Relaxed crystal structures

Ba2ZrTiO6 (Fm-3m), relaxed in r2SCANh:
{"group": "Fm-3m", "cell": {"a": 8.17}, "sites": [["Ba", "8c", 0.25, 0.25, 0.25], ["Ti", "4a", 0, 0, 0], ["Zr", "4b", 0.5, 0.5, 0.5], ["O", "24e", 0.2426, 0, 0]]}

Ba2PbTiO6 (Fm-3m), relaxed in r2SCANh:
{"group": "Fm-3m", "cell": {"a": 8.239}, "sites": [["Ba", "8c", 0.25, 0.25, 0.25], ["Ti", "4a", 0, 0, 0], ["Pb", "4b", 0.5, 0.5, 0.5], ["O", "24e", 0.2386, 0, 0]]}

Ba2ThTiO6 (Fm-3m), relaxed in r2SCANh:
{"group": "Fm-3m", "cell": {"a": 8.509}, "sites": [["Ba", "8c", 0.25, 0.25, 0.25], ["Ti", "4a", 0, 0, 0], ["Th", "4b", 0.5, 0.5, 0.5], ["O", "24e", 0.2318, 0, 0]]}

Ba2TiPoO6 (R-3), relaxed in r2SCANh:
{"group": "R-3", "cell": {"a": 5.918, "c": 14.488}, "sites": [["Ba", "6c", 0, 0, 0.25], ["Ti", "3a", 0, 0, 0], ["Po", "3b", 0, 0, 0.5], ["O", "18f", 0.1671, 0.3136, 0.0785]]}

Ra2ThTiO6 (Fm-3m), relaxed in r2SCANh:
{"group": "Fm-3m", "cell": {"a": 8.581}, "sites": [["Ra", "8c", 0.25, 0.25, 0.25], ["Ti", "4a", 0, 0, 0], ["Th", "4b", 0.5, 0.5, 0.5], ["O", "24e", 0.2318, 0, 0]]}

Ra2TiPoO6 (Fm-3m), relaxed in r2SCANh:
{"group": "Fm-3m", "cell": {"a": 8.452}, "sites": [["Ra", "8c", 0.25, 0.25, 0.25], ["Ti", "4a", 0, 0, 0], ["Po", "4b", 0.5, 0.5, 0.5], ["O", "24e", 0.235, 0, 0]]}

Ba2TiO3(TeO3) (R3m), relaxed in r2SCANh:
{"group": "R3m", "cell": {"a": 5.899, "c": 15.032}, "sites": [["Ba", "3a", 0, 0, 0.265], ["Ba", "3a", 0, 0, 0.7567], ["Ti", "3a", 0, 0, 0.0122], ["Te", "3a", 0, 0, 0.5152], ["O", "9b", 0.1549, 0.3098, 0.0688], ["O", "9b", 0.8298, 0.6596, 0.9151]]}

Ra2ZrTiO6 (Amm2), relaxed in r2SCANh:
{"group": "Amm2", "cell": {"a": 8.16, "b": 5.953, "c": 5.996}, "sites": [["Ra", "4c", 0.2433, 0, 0.52], ["Ti", "2a", 0, 0, 0.0488], ["Zr", "2b", 0.5, 0, 0.014], ["O", "4d", 0, 0.2335, 0.2432], ["O", "4e", 0.5, 0.2488, 0.2608], ["O", "4c", 0.239, 0, 0.0005]]}

Ra2TiPoO6 (Imm2), relaxed in r2SCANh:
{"group": "Imm2", "cell": {"a": 8.376, "b": 6.069, "c": 6.125}, "sites": [["Ra", "4c", 0.251, 0, 0.505], ["Ti", "2a", 0, 0, 0.0177], ["Po", "2b", 0, 0.5, 0.5113], ["O", "4c", 0.2337, 0, -0.0184], ["O", "4d", 0, 0.2265, 0.213], ["O", "4d", 0, 0.2497, 0.7416]]}

Ra2TiPoO6 (P4mm), relaxed in r2SCANh:
{"group": "P4mm", "cell": {"a": 5.898, "c": 4.534}, "sites": [["Ra", "2c", 0.5, 0, 0.56], ["Ti", "1a", 0, 0, 0.0977], ["Po", "1b", 0.5, 0.5, 0.0445], ["O", "4d", 0.2333, 0.2333, 0.0292], ["O", "1a", 0, 0, 0.487], ["O", "1b", 0.5, 0.5, 0.492]]}

Ra2TiPoO6 (I4mm), relaxed in r2SCANh:
{"group": "I4mm", "cell": {"a": 5.931, "c": 8.836}, "sites": [["Ra", "4b", 0, 0.5, 0.27], ["Ti", "2a", 0, 0, 0.0297], ["Po", "2a", 0, 0, 0.5206], ["O", "8c", 0.2338, 0.2338, 0.0061], ["O", "2a", 0, 0, 0.2322], ["O", "2a", 0, 0, 0.751]]}

Ba2PbTiO6 (Amm2), relaxed in r2SCANh:
{"group": "Amm2", "cell": {"a": 8.136, "b": 5.926, "c": 5.987}, "sites": [["Ba", "4c", 0.2409, 0, 0.52], ["Ti", "2a", 0, 0, 0.0461], ["Pb", "2b", 0.5, 0, 0.0085], ["O", "4d", 0, 0.2351, 0.242], ["O", "4e", 0.5, 0.2494, 0.2575], ["O", "4c", 0.2334, 0, -0.0091]]}

Ba2PbTiO6 (P4mm), relaxed in r2SCANh:
{"group": "P4mm", "cell": {"a": 5.789, "c": 4.259}, "sites": [["Ba", "2c", 0.5, 0, 0.53], ["Ti", "1a", 0, 0, 0.0603], ["Pb", "1b", 0.5, 0.5, 0.0169], ["O", "4d", 0.2375, 0.2375, 0.0034], ["O", "1a", 0, 0, 0.4787], ["O", "1b", 0.5, 0.5, 0.514]]}
